Relaxed crystal structures

TbPt3H (R3m), relaxed in r2SCAN:
{"group": "R3m", "cell": {"a": 5.903, "c": 7.26}, "sites": [["Tb", "3a", 0, 0, 0], ["Pt", "9b", 0.1589, 0.8411, 0.3339], ["H", "3a", 0, 0, 0.6709]]}

RhCu3H (P4/mmm), relaxed in r2SCAN:
{"group": "P4/mmm", "cell": {"a": 3.747, "c": 3.658}, "sites": [["Rh", "1a", 0, 0, 0], ["Cu", "1c", 0.5, 0.5, 0], ["Cu", "2e", 0, 0.5, 0.5], ["H", "1b", 0, 0, 0.5]]}

RuZn3H (Imma), relaxed in r2SCAN:
{"group": "Imma", "cell": {"a": 5.31, "b": 8.008, "c": 5.383}, "sites": [["Ru", "4e", 0, 0.25, 0.0335], ["Zn", "4e", 0, 0.25, 0.5401], ["Zn", "8g", 0.25, 0.5128, 0.25], ["H", "4c", 0.25, 0.25, 0.25]]}

IrCu3H (Imma), relaxed in r2SCAN:
{"group": "Imma", "cell": {"a": 5.249, "b": 7.511, "c": 5.264}, "sites": [["Ir", "4e", 0, 0.25, 0.0095], ["Cu", "4e", 0, 0.25, 0.5205], ["Cu", "8g", 0.25, 0.5096, 0.25], ["H", "4c", 0.25, 0.25, 0.25]]}

Rh3CuH (P-3m1), relaxed in r2SCAN:
{"group": "P-3m1", "cell": {"a": 5.426, "c": 13.118}, "sites": [["Rh", "2d", "1/3", "2/3", 0.0761], ["Cu", "6i", 0.8352, 0.1648, 0.0774], ["Rh", "2c", 0, 0, 0.2385], ["Rh", "6i", 0.4965, 0.5035, 0.2399], ["Rh", "2d", "2/3", "1/3", 0.4165], ["Rh", "6i", 0.1682, 0.8318, 0.4175], ["H", "6i", 0.8328, 0.1672, 0.3207]]}

RhCu3H (C2/m), relaxed in r2SCAN:
{"group": "C2/m", "cell": {"a": 9.018, "b": 5.319, "c": 9.021, "beta": 107.77}, "sites": [["Rh", "2a", 0, 0, 0], ["Rh", "2b", 0, 0.5, 0], ["Cu", "4e", 0.25, 0.25, 0], ["Rh", "4i", 0.2552, 0, 0.2588], ["Cu", "4i", 0.7593, 0, 0.2634], ["Cu", "8j", 0.4996, 0.2496, 0.2632], ["Cu", "2c", 0, 0, 0.5], ["Cu", "2d", 0, 0.5, 0.5], ["Cu", "4f", 0.25, 0.25, 0.5], ["H", "8j", 0.1202, 0.2412, 0.1271]]}

RhCu3H (P3m1), relaxed in r2SCAN:
{"group": "P3m1", "cell": {"a": 5.248, "c": 8.583}, "sites": [["Rh", "1a", 0, 0, 0.012], ["Cu", "3d", 0.5033, 0.4967, -0.0073], ["Rh", "1b", "1/3", "2/3", 0.2522], ["Cu", "3d", 0.8304, 0.1696, 0.2764], ["Rh", "1a", 0, 0, 0.5155], ["Cu", "3d", 0.4962, 0.5038, 0.5119], ["Rh", "1c", "2/3", "1/3", 0.7496], ["Cu", "3d", 0.1682, 0.8318, 0.7567], ["H", "1c", "2/3", "1/3", 0.1736], ["H", "3d", 0.1689, 0.8311, 0.1275]]}

RhCu3H (R3m), relaxed in r2SCAN:
{"group": "R3m", "cell": {"a": 5.263, "c": 19.206}, "sites": [["Rh", "3a", 0, 0, 0.0067], ["Cu", "9b", 0.4957, 0.5043, 0.0003], ["Rh", "3a", 0, 0, 0.7802], ["Cu", "9b", 0.1731, 0.8269, 0.1202], ["Rh", "3a", 0, 0, 0.2269], ["Cu", "9b", 0.4995, 0.5005, 0.227], ["H", "9b", 0.8313, 0.1687, 0.0593]]}

RhCu3H (P63mc), relaxed in r2SCAN:
{"group": "P6_3mc", "cell": {"a": 5.254, "c": 12.847}, "sites": [["Rh", "2a", 0, 0, 0.01], ["Cu", "6c", 0.5056, 0.4944, 0.0007], ["Rh", "2b", "1/3", "2/3", 0.1711], ["Cu", "6c", 0.829, 0.171, 0.1809], ["Rh", "2b", "1/3", "2/3", 0.8411], ["Cu", "6c", 0.1667, 0.8333, 0.3407], ["H", "6c", 0.1633, 0.8367, 0.093]]}

RhCu3H (P3m1), relaxed in LDA:
{"group": "P3m1", "cell": {"a": 5.207, "c": 10.489}, "sites": [["Rh", "1a", 0, 0, 0.99], ["Cu", "3d", 0.5051, 0.4949, 0.0055], ["Cu", "1b", "1/3", "2/3", 0.1932], ["Cu", "3d", 0.8398, 0.1602, 0.1936], ["Cu", "1a", 0, 0, 0.3971], ["Rh", "3d", 0.4998, 0.5002, 0.3957], ["Cu", "1c", "2/3", "1/3", 0.5963], ["Cu", "3d", 0.1609, 0.8391, 0.5981], ["Rh", "1b", "1/3", "2/3", 0.7974], ["Cu", "3d", 0.8274, 0.1726, 0.7857], ["H", "3d", 0.1688, 0.8312, 0.8954], ["H", "1c", "2/3", "1/3", 0.2966], ["H", "1b", "1/3", "2/3", 0.4918]]}

RhCu3H (P3m1), relaxed in r2SCAN:
{"group": "P3m1", "cell": {"a": 5.286, "c": 10.659}, "sites": [["Rh", "1a", 0, 0, 0.99], ["Cu", "3d", 0.5052, 0.4948, 0.0075], ["Cu", "1b", "1/3", "2/3", 0.1954], ["Cu", "3d", 0.8399, 0.1601, 0.1948], ["Cu", "1a", 0, 0, 0.3987], ["Rh", "3d", 0.4999, 0.5001, 0.3969], ["Cu", "1c", "2/3", "1/3", 0.5972], ["Cu", "3d", 0.1618, 0.8382, 0.5995], ["Rh", "1b", "1/3", "2/3", 0.8009], ["Cu", "3d", 0.8274, 0.1726, 0.7865], ["H", "3d", 0.1687, 0.8313, 0.897], ["H", "1c", "2/3", "1/3", 0.303], ["H", "1b", "1/3", "2/3", 0.4873]]}
